Relaxed crystal structures

V3CAs (Cmcm), relaxed in PBEsol:
{"group": "Cmcm", "cell": {"a": 3.081, "b": 9.988, "c": 7.623}, "sites": [["V", "4c", 0, 0.0459, 0.25], ["V", "8f", 0, 0.3726, 0.0502], ["C", "4a", 0, 0, 0], ["As", "4c", 0, 0.7425, 0.25]]}
